Relaxed crystal structures

TlIO4 (I41/a), relaxed in HSE06:
{"group": "I4_1/a", "origin": 2, "cell": {"a": 6.013, "c": 13.025}, "sites": [["Tl", "4a", 0, 0.25, 0.125], ["I", "4b", 0, 0.25, 0.625], ["O", "16f", 0.1228, 0.0407, 0.7017]]}

TlIO3 (R3m), relaxed in HSE06:
{"group": "R3m", "cell": {"a": 6.383, "c": 8.286}, "sites": [["Tl", "3a", 0, 0, 0], ["I", "3a", 0, 0, 0.52], ["O", "9b", 0.1451, -0.1451, 0.4204]]}

LuOI (P4/nmm), relaxed in HSE06:
{"group": "P4/nmm", "origin": 2, "cell": {"a": 3.869, "c": 9.988}, "sites": [["Lu", "2c", 0.25, 0.25, 0.1059], ["O", "2a", 0.75, 0.25, 0], ["I", "2c", 0.25, 0.25, 0.7033]]}

Lu3O4I (P4/mmm), relaxed in HSE06:
{"group": "P4/mmm", "cell": {"a": 3.876, "c": 9.201}, "sites": [["Lu", "1a", 0, 0, 0], ["Lu", "2h", 0.5, 0.5, 0.2407], ["O", "4i", 0, 0.5, 0.1467], ["I", "1b", 0, 0, 0.5]]}

LuOI (R-3m), relaxed in HSE06:
{"group": "R-3m", "cell": {"a": 3.847, "c": 33.974}, "sites": [["Lu", "6c", 0, 0, 0.1265], ["O", "6c", 0, 0, 0.1913], ["I", "6c", 0, 0, 0.3967]]}

TaO2I (Cmcm), relaxed in HSE06:
{"group": "Cmcm", "cell": {"a": 3.837, "b": 22.596, "c": 3.78}, "sites": [["Ta", "4c", 0, 0.0615, 0.25], ["O", "4c", 0, 0.5683, 0.25], ["O", "4c", 0, 0.9709, 0.25], ["I", "4c", 0, 0.8381, 0.25]]}

LuO(IO3) (C2/m), relaxed in HSE06:
{"group": "C2/m", "cell": {"a": 5.573, "b": 5.414, "c": 11.688, "beta": 95.94}, "sites": [["Lu", "4i", 0.2674, 0, 0.0928], ["I", "4i", 0.9139, 0, 0.333], ["O", "4g", 0, 0.2534, 0], ["O", "8j", -0.0144, 0.2395, 0.2333], ["O", "4i", 0.1927, 0, 0.4227]]}

LuO(IO3) (P21), relaxed in HSE06:
{"group": "P2_1", "cell": {"a": 3.864, "b": 3.893, "c": 11.573, "beta": 94.09}, "sites": [["Lu", "2a", 0.7667, 0, 0.0938], ["I", "2a", 0.4151, 0.5986, 0.335], ["O", "2a", 0.2464, 0.0028, -0.0004], ["O", "2a", 0.7256, 0.4571, 0.2343], ["O", "2a", 0.2541, 0.9315, 0.2351], ["O", "2a", 0.702, 0.855, 0.4262]]}

BiO(IO3) (P21), relaxed in HSE06:
{"group": "P2_1", "cell": {"a": 4.038, "b": 4.088, "c": 11.878, "beta": 94.02}, "sites": [["Bi", "2a", 0.7712, 0, 0.101], ["I", "2a", 0.417, 0.6298, 0.342], ["O", "2a", 0.2422, 0.0208, 0], ["O", "2a", 0.708, 0.4925, 0.2421], ["O", "2a", 0.2522, 0.9527, 0.249], ["O", "2a", 0.6934, 0.8633, 0.433]]}

HgIO3 (C2/m), relaxed in HSE06:
{"group": "C2/m", "cell": {"a": 6.37, "b": 6.257, "c": 9.721, "beta": 102.08}, "sites": [["Hg", "4i", 0.838, 0, 0.0584], ["I", "4i", 0.6627, 0, 0.3463], ["O", "4i", 0.5626, 0, 0.152], ["O", "8j", 0.8411, 0.2201, 0.3496]]}
